Relaxed surfaces of WSi2 (Fddd)

Miller indices refer to the conventional cell with roughly a = 4.5 Å, b = 7.8 Å, c = 27.2 Å. A slab's termination, or an adsorbate's site, needn't be the most stable one. Unless it was free, the lattice is the bulk crystal's, which may come from another functional.

A (133) slab (60 Si and 30 W atoms), relaxed in r2SCAN:
90
Lattice="7.8422 0 0 -1.9691 13.9792 0 0 0 25.2136" pbc="T T F"
Si 6.465 0.661 7.293
Si 1.409 0.68 7.395
W 3.912 0.595 7.53
Si 2.654 2.785 7.937
Si -1.378 12.097 7.923
Si 5.192 2.779 7.953
Si 1.411 12.125 7.982
W -0.013 2.673 8.079
W 3.921 12.233 8.059
Si 6.56 4.947 8.431
Si 0.611 9.565 8.434
Si 1.238 4.927 8.453
Si 3.359 9.763 8.452
W 3.888 4.953 8.612
W 5.86 9.628 8.575
Si 5.258 7.138 8.819
Si 2.512 7.045 8.912
W -0.03 7.136 9.076
W 0.005 0.038 9.593
Si 2.601 0.037 9.56
Si 5.25 0.037 9.668
Si 1.308 2.212 10.146
Si 6.535 2.203 10.143
Si 2.632 11.543 10.145
Si 5.231 11.514 10.139
W 0.007 11.553 10.118
W 3.92 2.177 10.194
W 2.008 9.041 10.602
Si 4.6 9.015 10.628
W -0.021 4.392 10.709
Si 2.605 4.414 10.668
Si 5.211 4.411 10.656
Si -0.646 9.06 10.65
Si 6.496 6.605 11.131
Si 1.298 6.586 11.199
W 3.904 6.59 11.21
Si -0.627 13.409 11.84
W 1.967 13.432 11.819
Si 4.569 13.436 11.785
W 0.014 1.618 12.338
Si 2.624 1.629 12.347
Si 5.242 1.631 12.349
Si 1.305 10.975 12.333
Si -1.31 10.955 12.36
W 3.916 10.98 12.359
Si 1.308 3.844 12.867
Si 6.533 3.841 12.864
W 3.918 3.855 12.875
Si 0.658 8.478 12.881
Si 3.273 8.497 12.854
W 5.889 8.472 12.855
W -0.003 6.02 13.395
Si 2.591 6.043 13.374
Si 5.237 6.016 13.428
Si 0.665 12.866 14.014
W 5.902 12.862 14.004
Si 3.31 12.847 14.083
Si 1.328 1.059 14.546
W 3.954 1.081 14.505
Si 6.564 1.061 14.557
W -0.044 10.411 14.612
Si 2.609 10.392 14.563
Si 5.205 10.438 14.586
W 0.013 3.296 15.02
Si 2.624 3.261 15.067
Si 5.239 3.27 15.07
Si -0.669 7.909 15.069
W 1.956 7.899 15.096
Si 4.575 7.938 15.075
Si 6.524 5.436 15.546
W 3.927 5.435 15.621
Si 1.331 5.436 15.654
W 1.993 12.316 16.138
Si -0.549 12.407 16.301
Si 4.548 12.314 16.395
W 0.045 0.52 16.602
W 3.945 9.824 16.639
Si 2.694 0.546 16.76
Si 5.215 0.526 16.783
Si 6.447 9.689 16.761
Si 1.353 9.888 16.78
W 3.946 2.8 17.135
W 5.885 7.219 17.154
Si 0.552 7.327 17.231
Si 1.278 2.688 17.277
Si 6.583 2.694 17.26
Si 3.342 7.355 17.291
W 0.02 4.878 17.684
Si 2.523 4.793 17.818
Si 5.31 4.812 17.92

A (013) slab (48 Si and 24 W atoms), relaxed in r2SCAN:
72
Lattice="4.5244 0 0 0 17.9675 0 0 0 25.64" pbc="T T F"
Si 2.279 6.66 7.442
Si 3.377 15.643 7.442
Si 0.013 0.751 7.518
Si 1.19 3.701 7.485
Si 1.118 9.734 7.518
Si 4.466 12.685 7.485
W 3.414 4.59 8.449
W 0.017 7.595 8.393
W 2.242 13.574 8.449
W 1.114 16.579 8.393
W 2.25 1.544 8.48
W 3.405 10.528 8.48
Si 2.275 8.403 9.226
Si 3.38 17.386 9.226
Si 4.489 2.476 9.347
Si 1.117 5.482 9.298
Si 1.167 11.46 9.347
Si 0.014 14.465 9.298
Si 2.242 3.357 10.339
Si 3.393 6.341 10.315
Si 3.414 12.341 10.339
Si 2.263 15.325 10.315
Si 1.104 0.394 10.388
Si 0.027 9.378 10.388
W 1.137 7.255 11.313
W 4.518 16.239 11.313
W 3.372 1.238 11.359
W 4.516 4.225 11.366
W 2.283 10.222 11.359
W 1.14 13.209 11.366
Si 1.111 2.087 12.302
Si 2.251 5.096 12.324
Si 3.391 8.098 12.317
Si 0.02 11.071 12.302
Si 3.405 14.08 12.324
Si 2.264 17.082 12.317
Si 3.374 2.989 13.338
Si 0.002 5.961 13.323
Si 1.142 8.964 13.316
Si 2.282 11.973 13.338
Si 1.129 14.945 13.323
Si 4.513 17.947 13.316
W 2.254 0.85 14.274
W 1.11 3.838 14.281
W 2.256 6.804 14.327
W 3.402 9.834 14.274
W 0.021 12.822 14.281
W 3.4 15.788 14.327
Si 4.504 1.719 15.3
Si 3.367 4.682 15.252
Si 0 7.719 15.325
Si 1.152 10.703 15.3
Si 2.289 13.665 15.252
Si 1.131 16.703 15.325
Si 2.227 2.6 16.293
Si 2.276 8.578 16.342
Si 3.429 11.584 16.293
Si 3.38 17.562 16.342
Si 1.118 5.657 16.414
Si 0.013 14.641 16.414
W 1.151 0.486 17.191
W 4.513 3.531 17.16
W 3.376 6.465 17.247
W 4.504 9.469 17.191
W 1.143 12.515 17.16
W 2.28 15.449 17.247
Si 2.276 4.325 18.122
Si 3.38 13.309 18.122
Si 3.452 1.375 18.155
Si 1.115 7.4 18.198
Si 2.203 10.358 18.155
Si 0.016 16.384 18.198

A (001) slab (12 Si and 6 W atoms), relaxed in r2SCAN with the first 6 atoms held:
18
Lattice="4.5244 0 0 2.2622 3.9296 0 0 0 26.0477" pbc="T T F"
W 0 0 11.898
Si 2.25 1.321 11.897
Si 4.537 2.609 11.897
Si 3.393 0.672 14.15
W 1.131 1.965 14.15
Si 3.393 3.258 14.15
Si 2.224 1.335 7.326
Si 4.562 2.595 7.326
W 0 0 7.481
Si 3.4 0.65 9.604
Si 3.387 3.279 9.604
W 1.131 1.965 9.657
W 2.262 0 16.356
Si 4.527 1.316 16.422
Si 2.26 2.614 16.422
W 1.131 1.965 18.546
Si 3.351 0.63 18.7
Si 3.436 3.3 18.7

A (115) slab (48 Si and 24 W atoms), relaxed in r2SCAN:
72
Lattice="4.5343 0 0 1.1089 16.7316 0 0 0 27.1993" pbc="T T F"
Si 1.136 12.271 7.348
Si 2.274 9.145 7.722
Si 1.316 14.768 7.66
Si 3.438 6.123 8.001
W 4.5 0.584 8.114
Si 4.621 3.135 8.131
W 3.366 11.356 8.463
Si 3.381 13.843 8.66
W 4.52 8.345 8.773
Si 3.357 16.432 8.885
W 1.15 5.305 9.022
W 2.296 2.291 9.249
Si 1.109 10.567 9.37
Si 2.236 7.541 9.695
W 1.112 13.159 9.828
Si 3.404 4.484 9.931
Si 1.1 15.72 10.052
Si 4.604 1.556 10.353
Si 3.309 9.775 10.479
Si 4.509 6.75 10.766
Si 3.38 12.348 10.797
Si 1.145 3.771 11.044
W 3.38 14.957 11.14
Si 2.249 0.794 11.316
W 1.106 8.971 11.594
W 2.248 5.986 11.885
Si 1.113 11.551 11.856
W 3.402 2.973 12.143
Si 1.114 14.17 12.18
W 0.015 0.013 12.448
Si 3.407 8.178 12.636
Si 4.515 5.201 12.915
W 3.38 10.767 12.916
Si 1.142 2.207 13.207
Si 3.384 13.372 13.229
Si 3.43 15.952 13.523
Si 1.075 7.422 13.677
Si 2.254 4.435 13.993
Si 1.121 10.003 13.971
Si 3.415 1.442 14.284
W 1.124 12.608 14.283
Si 1.098 15.196 14.564
W 3.381 6.63 14.751
Si 3.39 9.204 15.019
W 4.528 3.67 15.057
W 1.148 0.657 15.314
Si 3.392 11.824 15.344
W 3.399 14.403 15.606
Si 1.147 5.849 15.883
W 1.124 8.418 16.06
Si 2.25 2.872 16.155
Si 1.125 11.026 16.402
Si 4.53 16.625 16.433
Si 1.196 13.6 16.72
Si 3.326 5.087 16.846
Si 3.405 7.655 17.147
Si 4.526 2.159 17.269
W 3.393 10.215 17.372
Si 2.268 15.833 17.504
Si 3.395 12.807 17.83
W 1.1 4.352 17.951
W 2.246 1.338 18.178
Si 1.147 6.942 18.314
W 4.519 15.029 18.427
Si 1.123 9.532 18.539
W 1.138 12.019 18.736
Si 3.309 3.508 19.068
W 3.43 6.058 19.085
Si 4.492 0.52 19.198
Si 3.189 8.606 19.54
Si 2.231 14.23 19.477
Si 3.368 11.103 19.851

A (001) slab (12 Si and 6 W atoms), relaxed in r2SCAN:
18
Lattice="4.5244 0 0 2.2622 3.9296 0 0 0 26.0246" pbc="T T F"
Si 1.088 0.637 7.356
Si 5.699 3.293 7.356
W 3.393 1.965 7.599
Si 2.238 1.252 9.629
Si 4.548 2.678 9.629
W 0 0 9.656
Si 3.401 0.652 11.875
W 1.131 1.965 11.875
Si 3.385 3.278 11.875
W 0 0 14.149
Si 2.254 1.313 14.15
Si 4.532 2.617 14.15
Si 3.417 0.713 16.396
W 1.131 1.965 16.368
Si 3.37 3.216 16.396
W 2.262 0 18.425
Si 4.568 1.328 18.669
Si 2.219 2.601 18.669

A (103) slab (72 Si and 36 W atoms), relaxed in r2SCAN:
108
Lattice="7.8593 0 0 0 15.1628 0 0 0 24.8837" pbc="T T F"
Si 6.623 0.981 7.217
Si 7.131 8.562 7.217
Si 1.452 0.995 7.287
Si 0.663 3.602 7.275
Si 2.594 6.043 7.349
Si 4.442 8.577 7.287
Si 5.232 11.183 7.275
Si 3.3 13.625 7.349
Si 3.24 3.431 7.35
Si 5.285 5.948 7.43
Si 2.655 11.012 7.35
Si 0.609 13.529 7.43
W 4.005 0.965 7.494
W 5.888 3.425 7.524
W 7.845 6.087 7.497
W 1.89 8.546 7.494
W 0.006 11.007 7.524
W 5.909 13.668 7.497
W 0.061 2.008 9.354
Si 2.674 2 9.364
Si 5.211 1.995 9.422
W 1.977 4.532 9.42
Si 4.583 4.492 9.399
Si 7.2 4.53 9.377
Si 1.28 7.056 9.405
W 3.912 7.058 9.391
Si 6.531 7.088 9.362
Si 0.684 9.577 9.422
Si 3.22 9.582 9.364
W 5.833 9.589 9.354
Si 1.312 12.073 9.399
W 3.918 12.114 9.42
Si 6.554 12.111 9.377
W 1.982 14.639 9.391
Si 4.615 14.637 9.405
Si 7.223 14.67 9.362
Si 0.655 0.505 11.407
Si 3.277 0.514 11.429
W 5.905 0.525 11.435
Si 1.295 3.03 11.416
W 3.937 3.031 11.446
Si 6.607 3.025 11.416
Si 3.292 5.547 11.421
Si 0.658 5.551 11.436
Si 2.618 8.096 11.429
Si 5.24 8.086 11.407
W 7.849 8.106 11.435
W 1.958 10.613 11.446
Si 4.6 10.612 11.416
Si 7.146 10.606 11.416
Si 2.602 13.129 11.421
Si 5.236 13.133 11.436
W 5.9 5.537 11.451
W 7.853 13.119 11.451
Si 4.588 1.536 13.448
W 1.971 1.55 13.432
W 0.007 4.056 13.437
W 1.975 6.563 13.449
Si 1.306 9.118 13.448
W 3.924 9.132 13.432
W 5.887 11.638 13.437
W 3.919 14.144 13.449
Si 7.222 1.54 13.463
Si 2.678 4.063 13.467
Si 5.224 4.057 13.467
Si 4.585 6.583 13.477
Si 7.206 6.573 13.455
Si 6.532 9.122 13.463
Si 0.67 11.639 13.467
Si 3.217 11.644 13.467
Si 1.31 14.164 13.477
Si 6.547 14.155 13.455
Si 2.601 -0.001 15.521
Si 5.209 0.032 15.479
W 7.842 0.03 15.493
Si 0.653 2.596 15.484
Si 3.27 2.558 15.507
W 5.906 2.555 15.463
Si 1.281 5.092 15.461
W 3.991 5.08 15.53
Si 6.604 5.087 15.52
Si 0.685 7.613 15.479
Si 3.293 7.581 15.521
W 5.912 7.611 15.493
Si 2.624 10.139 15.507
W 7.847 10.137 15.463
Si 5.242 10.177 15.484
W 1.904 12.661 15.53
Si 4.613 12.674 15.461
Si 7.15 12.669 15.52
W 3.915 1.001 17.387
W 1.959 3.662 17.36
W 0.075 6.123 17.39
W 1.979 8.582 17.387
W 3.936 11.244 17.36
W 5.819 13.704 17.39
Si 6.524 1.044 17.535
Si 1.356 1.14 17.453
Si 7.169 3.656 17.533
Si 7.23 8.626 17.535
Si 4.539 8.721 17.453
Si 6.584 11.238 17.533
Si 4.592 3.486 17.609
Si 5.382 6.092 17.597
Si 1.302 11.067 17.609
Si 0.513 13.674 17.597
Si 2.693 6.107 17.667
Si 3.201 13.688 17.667

A (113) slab (36 Si and 18 W atoms), relaxed in r2SCAN:
54
Lattice="4.5343 0 0 -1.1484 14.7799 0 0 0 27.0459" pbc="T T F"
Si 3.364 8.516 7.51
Si -0.003 6.228 8.383
Si 1.157 11.133 8.398
W 1.095 8.616 8.603
Si 3.354 13.137 9.167
Si 1.173 3.451 9.262
W 3.414 10.603 9.539
W 2.238 5.784 9.565
Si 3.399 8.052 9.863
Si 2.334 0.646 10.068
W 3.425 2.896 10.441
W 1.112 12.728 10.397
Si -0.032 5.195 10.675
Si 1.136 10.107 10.682
Si 1.064 7.512 10.961
W -1.115 14.777 11.213
Si 1.134 2.317 11.527
Si 3.387 12.193 11.537
Si 2.246 4.671 11.868
Si 3.396 9.605 11.891
W 3.385 7.019 12.225
Si 1.181 14.283 12.447
Si 3.414 1.826 12.741
Si 1.129 11.687 12.752
W -0.008 4.177 13.115
W 1.128 9.044 13.075
Si 1.147 6.453 13.436
Si 3.377 13.766 13.61
W 1.147 1.263 13.931
W 3.397 11.175 13.971
Si 2.259 3.613 14.305
Si 3.395 8.533 14.294
Si 3.344 5.937 14.599
W 1.139 13.2 14.821
Si 3.427 0.768 15.178
Si 1.129 10.614 15.155
Si 0.005 3.123 15.519
Si 1.137 8.027 15.509
W 1.106 5.443 15.833
Si 3.46 12.707 16.085
Si 1.171 0.244 16.371
Si 3.388 10.112 16.364
W 2.248 2.543 16.605
W 3.413 7.492 16.649
Si 3.338 4.793 16.978
Si 1.125 12.167 17.183
W 1.111 9.616 17.507
W 2.287 14.435 17.481
Si -0.034 1.989 17.784
Si 1.171 7.082 17.879
W 3.429 11.603 18.443
Si 3.367 9.086 18.648
Si -0.007 13.991 18.663
Si 1.16 11.703 19.536

A (131) slab (60 Si and 30 W atoms), relaxed in r2SCAN:
90
Lattice="7.8422 0 0 1.9577 13.6066 0 0 0 25.1277" pbc="T T F"
Si 8.569 9.38 7.362
Si 3.384 9.591 7.368
W 5.964 9.256 7.541
Si 6.451 0.275 7.675
Si 1.422 0.352 7.692
W 3.911 0.233 7.88
Si 2.66 2.49 7.959
Si 5.192 2.476 7.958
W 7.824 2.415 8.085
Si 1.247 4.705 8.115
Si 6.578 4.722 8.116
Si 5.273 6.91 8.188
W 3.896 4.737 8.282
Si 2.55 6.86 8.292
W 7.821 7 8.402
Si 5.249 11.444 8.588
Si 2.536 11.466 8.606
W 7.809 11.481 8.706
W 2.018 9.027 9.621
Si 4.586 9.06 9.604
Si 7.224 9.106 9.666
Si 2.602 0.016 9.956
Si 5.229 0.036 10.029
W 7.837 0.014 9.981
Si 1.299 2.256 10.205
Si 6.532 2.258 10.203
W 3.917 2.258 10.27
Si 2.613 4.526 10.394
Si 5.217 4.52 10.391
W 7.835 4.522 10.437
Si 6.509 6.763 10.521
Si 1.319 6.751 10.608
W 3.928 6.757 10.608
W 3.904 11.288 10.922
Si 6.527 11.278 10.934
Si 9.145 11.265 10.887
Si 3.302 8.91 11.913
W 5.89 8.907 11.928
Si 8.52 8.903 11.929
Si 8.48 13.41 12.231
Si 3.285 13.409 12.305
W 5.881 13.412 12.269
W 7.849 2.035 12.454
Si 2.621 2.055 12.469
Si 5.234 2.051 12.473
Si 1.311 4.324 12.659
W 3.926 4.343 12.673
Si 6.541 4.328 12.655
Si 2.605 6.576 12.822
Si 5.252 6.575 12.897
W 7.852 6.572 12.859
Si 2.588 11.075 13.214
Si 5.212 11.082 13.198
W 7.842 11.078 13.2
W 1.986 8.697 14.205
Si 4.587 8.72 14.24
Si 7.206 8.707 14.194
W 1.962 13.228 14.52
Si 4.571 13.234 14.52
Si 7.223 13.222 14.607
Si 1.319 1.852 14.734
W 3.939 1.857 14.691
Si 6.558 1.859 14.737
Si 2.633 4.122 14.923
Si 5.243 4.12 14.925
W 7.857 4.12 14.857
Si 6.545 6.342 15.098
W 3.938 6.365 15.146
Si 1.331 6.363 15.171
Si 6.508 10.879 15.461
Si 9.146 10.925 15.524
W 3.872 10.958 15.506
W 5.924 8.504 16.421
Si 3.354 8.518 16.522
Si 8.483 8.541 16.54
W 5.911 12.985 16.725
W 7.879 1.642 16.846
Si 3.34 13.125 16.836
Si 8.46 13.074 16.94
Si 2.685 1.674 17.013
Si 5.197 1.656 17.012
W 3.95 3.964 17.042
Si 1.273 3.889 17.168
Si 6.582 3.903 17.17
W 7.864 6.146 17.247
Si 2.51 6.026 17.436
Si 5.324 6.103 17.453
W 7.768 10.729 17.587
Si 2.506 10.394 17.76
Si 5.163 10.604 17.765

A (111) slab (36 Si and 18 W atoms), relaxed in r2SCAN:
54
Lattice="4.5343 0 0 1.1286 13.7003 0 0 0 26.6889" pbc="T T F"
Si 0.176 0.384 7.417
Si 4.054 4.816 7.884
Si 3.42 9.321 8.153
Si 1.178 11.85 8.32
W 3.47 2.4 8.449
Si 2.257 0.158 8.593
W 3.389 6.98 9.005
Si 2.245 4.638 9.332
W 1.156 9.294 9.339
Si 1.172 2.285 9.555
W 3.417 11.515 9.615
W 0.013 0.008 10.059
Si 1.14 6.816 10.109
W 4.53 4.482 10.595
Si 3.424 9.055 10.6
Si 3.42 2.149 10.932
Si 1.161 11.286 10.907
Si 3.442 13.536 11.289
Si 3.362 6.604 11.483
Si 1.144 8.839 11.848
Si 2.264 4.293 11.868
W 1.151 1.946 12.235
Si 3.412 11.123 12.226
Si 1.119 13.324 12.571
W 1.135 6.436 12.813
Si 4.537 4.11 13.149
W 3.406 8.664 13.171
Si 3.413 1.759 13.54
W 1.138 10.904 13.518
W 3.409 13.133 13.876
Si 3.425 6.244 14.118
W 2.265 3.922 14.454
Si 1.132 8.446 14.463
Si 1.152 1.575 14.821
Si 3.4 10.73 14.841
Si 1.182 12.964 15.206
Si 1.102 6.033 15.4
Si 4.53 3.719 15.757
Si 3.383 8.282 15.782
W 3.42 1.386 16.094
Si 1.12 10.513 16.089
W 3.402 5.86 16.63
Si 3.404 12.753 16.58
Si 2.243 3.583 17.134
W 1.127 8.053 17.074
Si 1.171 1.23 17.357
W 3.388 10.275 17.35
W 1.155 12.589 17.684
Si 1.159 5.71 18.096
W 4.48 3.469 18.24
Si 3.366 7.718 18.369
Si 1.124 10.248 18.535
Si 3.895 1.052 18.805
Si 3.239 5.484 19.272

A (112) slab (72 Si and 36 W atoms), relaxed in r2SCAN:
108
Lattice="4.5343 0 0 -0.0197 28.2297 0 0 0 28.5675" pbc="T T F"
Si 0.051 6.714 7.646
Si 2.268 3.982 8.192
Si 0.041 1.894 8.738
W 2.315 6.436 8.714
Si 3.4 8.833 8.776
Si 0.012 23.379 9.201
Si 2.231 27.843 9.239
Si 3.301 21.291 9.281
W 0.008 4.354 9.4
W 1.101 25.633 9.419
Si 1.068 18.677 9.926
W 2.304 2.145 9.979
Si 0 6.832 10.037
W 1.162 9.113 9.998
Si 2.217 11.464 9.971
Si 2.254 23.561 10.335
W 0.017 0.033 10.527
Si 3.375 16.54 10.511
W 1.086 21.195 10.472
Si 3.376 25.924 10.451
Si 2.282 4.713 10.594
Si 1.048 14.144 11.113
W 3.339 19.036 11.121
Si 0.025 2.542 11.191
Si 2.335 7.231 11.192
Si 3.428 9.561 11.174
W 4.498 11.869 11.207
W 1.09 16.797 11.717
Si 2.242 0.345 11.8
Si 3.317 21.549 11.752
W 4.501 23.868 11.781
Si 1.111 26.248 11.787
Si 0.017 5.047 11.86
W 3.344 14.655 12.312
Si 1.071 19.382 12.319
Si 1.146 9.937 12.419
Si 2.253 12.308 12.358
Si 2.287 2.872 12.457
W 0.016 7.565 12.502
Si 3.353 17.207 12.93
Si 1.127 21.922 12.945
Si 0.038 0.716 13.028
Si 2.251 24.24 12.972
W 3.376 26.629 13.048
W 2.284 5.445 13.106
Si 4.505 12.659 13.612
Si 1.051 15.012 13.582
Si 3.347 19.736 13.583
W 0.019 3.225 13.733
W 3.399 10.278 13.711
Si 2.25 7.976 13.769
Si 1.082 17.546 14.188
W 2.279 1.092 14.315
W 3.354 22.258 14.253
Si 4.498 24.604 14.259
Si 1.115 26.976 14.308
Si 0.017 5.805 14.379
Si 3.383 15.375 14.798
W 1.08 20.125 14.835
W 2.234 13.073 14.856
Si 2.286 3.614 14.984
Si 0.048 8.339 14.986
Si 1.129 10.692 14.956
W 3.349 17.906 15.462
Si 1.061 22.635 15.539
W 2.238 24.951 15.52
Si 4.506 1.429 15.623
Si 2.28 6.144 15.637
Si 3.362 27.341 15.595
Si 4.487 13.414 16.149
W 1.083 15.786 16.066
Si 3.346 20.479 16.111
Si 0.028 3.969 16.249
Si 3.38 11.043 16.21
W 2.289 8.695 16.256
Si 1.082 18.304 16.707
Si 2.316 1.802 16.816
W 0.009 6.553 16.85
Si 3.391 23.006 16.767
Si 4.503 25.333 16.78
W 1.112 27.712 16.787
W 2.294 4.315 17.446
W 1.136 11.482 17.361
Si 2.205 13.789 17.393
Si 3.298 16.119 17.375
Si 1.074 20.809 17.377
Si 0.051 9.206 17.454
Si 3.352 18.638 17.974
W 1.082 23.318 18.04
W 0.013 2.156 18.096
Si 2.259 6.811 18.056
Si 2.237 25.656 18.117
Si 3.359 28.019 18.232
Si 1.099 16.519 18.53
Si 0.031 4.674 18.641
Si 3.416 11.887 18.596
W 4.472 14.238 18.57
W 3.33 21.206 18.588
W 4.513 25.948 19.148
W 1.091 18.997 19.168
Si 2.332 2.06 19.286
Si 3.383 23.738 19.329
Si 1.068 28.201 19.366
Si 2.234 14.518 19.792
Si 1.058 21.457 19.83
W 3.318 16.914 19.853
Si 3.365 19.369 20.375
Si 1.048 16.637 20.922

A (1 1 13) slab (72 Si and 36 W atoms), relaxed in r2SCAN:
108
Lattice="4.5343 0 0 1.0694 28.8693 0 0 0 27.7769" pbc="T T F"
Si 1.138 15.793 7.487
W 3.415 14.862 8.22
Si 4.519 18.665 8.404
Si 4.478 22.919 8.499
Si 4.475 27.361 8.604
Si 1.094 13.619 8.681
Si 3.416 3.436 8.978
W 2.222 17.575 9.119
Si 3.397 12.519 9.25
W 2.216 22.202 9.298
W 2.212 26.784 9.523
W 1.148 2.466 9.623
Si 4.546 16.476 9.633
Si 4.487 20.924 9.738
Si 4.484 25.498 10.019
Si 3.377 1.256 10.149
Si 2.296 6.199 10.139
W 1.086 11.461 10.077
Si 2.22 19.818 10.244
Si 2.139 15.326 10.303
Si 3.312 10.197 10.471
Si 2.207 24.375 10.489
Si 1.085 0.151 10.553
W 4.535 5.098 10.739
W 4.487 14.135 10.962
W 4.495 18.648 11.043
Si 1.106 9.087 11.064
Si 2.259 3.956 11.224
W 4.477 23.198 11.22
W 4.463 27.759 11.313
Si 2.296 12.975 11.561
Si 2.224 17.529 11.631
W 3.325 7.912 11.768
Si 2.217 22.025 11.781
Si 4.509 2.817 11.854
Si 2.264 26.529 11.974
Si 4.421 11.83 12.177
Si 1.07 6.775 12.271
Si 4.487 16.344 12.258
Si 4.479 20.871 12.373
W 2.236 1.634 12.456
Si 4.446 25.426 12.53
W 2.217 10.678 12.804
Si 3.351 5.576 12.935
W 2.22 15.181 12.888
Si 4.529 0.465 12.985
W 2.214 19.721 13.033
W 2.224 24.233 13.159
Si 4.523 9.491 13.384
Si 4.49 14.033 13.523
W 1.094 4.425 13.592
Si 4.481 18.576 13.624
Si 3.335 28.188 13.604
Si 4.522 23.049 13.794
Si 2.18 8.383 13.983
Si 3.368 3.244 14.173
Si 2.222 12.857 14.153
W 1.075 27.007 14.185
Si 2.213 17.399 14.254
Si 2.18 21.942 14.393
W 4.479 7.199 14.618
W 4.489 11.712 14.744
Si 1.105 2.098 14.792
Si 3.351 25.856 14.841
W 4.483 16.251 14.889
W 4.485 20.755 14.973
Si 2.257 6.007 15.247
W 3.397 0.93 15.321
Si 2.223 10.562 15.404
Si 2.215 15.089 15.518
Si 1.099 24.657 15.506
Si 2.282 19.602 15.6
Si 4.439 4.904 15.803
Si 2.193 28.616 15.922
Si 4.485 9.407 15.996
W 3.377 23.52 16.009
Si 4.479 13.904 16.145
Si 4.407 18.457 16.216
W 2.239 3.673 16.464
W 2.225 8.234 16.557
Si 4.444 27.477 16.553
W 2.208 12.785 16.733
Si 1.062 22.346 16.713
W 2.216 17.297 16.815
W 2.168 26.335 17.038
Si 4.548 2.413 17.224
Si 4.496 7.057 17.288
Si 3.39 21.235 17.306
Si 4.482 11.615 17.533
Si 4.563 16.107 17.474
Si 2.257 1.307 17.627
Si 4.407 25.234 17.638
W 1.083 19.971 17.699
Si 2.219 5.935 17.758
Si 2.216 10.508 18.039
Si 2.156 14.957 18.143
W 4.486 0.097 18.154
W 4.49 4.649 18.254
W 4.487 9.231 18.479
Si 3.306 18.913 18.526
W 4.481 13.857 18.658
Si 3.286 27.997 18.799
Si 1.074 17.813 19.096
Si 2.228 4.071 19.173
Si 2.225 8.514 19.278
Si 2.184 12.767 19.373
W 3.288 16.571 19.557
Si 1.031 15.639 20.29

A (102) slab (60 Si and 30 W atoms), relaxed in r2SCAN:
90
Lattice="7.8593 0 0 -3.9296 14.2942 0 0 0 25.1402" pbc="T T F"
Si 5.303 5.484 7.444
Si 2.764 5.62 7.383
W 0.096 5.831 7.55
Si -0.802 8.212 7.574
Si 4.462 8.21 7.699
W 1.875 8.124 7.861
Si -2.616 10.768 8.038
Si 2.623 10.617 8.099
W 0.006 10.556 8.249
Si 3.287 13.226 8.419
Si 0.622 13.09 8.47
W -1.955 13.204 8.569
Si 2.618 1.432 8.704
Si 5.361 1.354 8.698
W 0.039 1.413 8.894
Si -0.635 3.898 9.029
Si 4.509 3.923 9.092
W 1.949 3.939 9.177
Si -1.33 6.469 9.49
Si 1.32 6.434 9.589
W 3.932 6.482 9.57
Si 0.687 8.907 9.935
Si 3.217 8.92 9.885
W -2.009 8.953 9.885
Si -1.302 11.429 10.232
Si 1.298 11.388 10.256
W 3.911 11.405 10.266
Si -3.253 13.937 10.578
Si -0.647 13.942 10.562
W 1.966 13.922 10.592
Si 1.292 2.127 10.928
W 3.976 2.129 10.892
Si 6.593 2.144 10.885
Si 0.649 4.623 11.291
Si 3.278 4.628 11.256
W 5.897 4.622 11.291
W -0.011 7.174 11.699
Si 2.632 7.166 11.711
Si 5.257 7.166 11.691
W 1.96 9.645 12.071
Si -0.726 9.656 12.067
Si 4.601 9.659 12.062
W -0.01 12.123 12.414
Si 2.615 12.139 12.403
Si -2.62 12.154 12.415
W 1.974 0.394 12.727
Si 4.585 0.363 12.725
Si 7.21 0.378 12.738
W 0.005 2.872 13.069
Si 2.691 2.861 13.073
Si 5.223 2.858 13.078
W 1.975 5.343 13.441
Si -0.667 5.351 13.429
Si 4.567 5.351 13.449
Si 1.316 7.895 13.849
W 3.927 7.896 13.849
Si -1.313 7.889 13.885
W -2.011 10.389 14.248
Si 0.673 10.391 14.212
Si 3.231 10.373 14.255
W 3.928 12.89 14.548
Si -1.317 12.87 14.578
Si 1.288 12.874 14.563
Si 0.667 1.129 14.884
Si 3.267 1.088 14.908
W 5.913 1.112 14.874
Si 1.278 3.61 15.205
W 3.974 3.565 15.255
Si 6.607 3.597 15.256
Si 3.294 6.048 15.65
W 5.893 6.035 15.57
Si 0.644 6.083 15.552
W 0.016 8.578 15.963
Si 5.315 8.595 16.048
Si 2.599 8.619 16.111
W 1.926 11.104 16.246
Si -0.653 11.085 16.436
Si 4.463 11.163 16.442
W -0.009 13.607 16.571
Si 2.608 13.585 16.721
Si -2.586 13.721 16.671
W 1.958 1.961 16.891
Si 7.201 1.901 17.042
Si 4.581 1.749 17.102
W 0.09 4.393 17.28
Si 5.362 4.308 17.442
Si 2.767 4.305 17.566
W 1.869 6.686 17.59
Si 4.521 7.033 17.696
Si -0.8 6.897 17.757
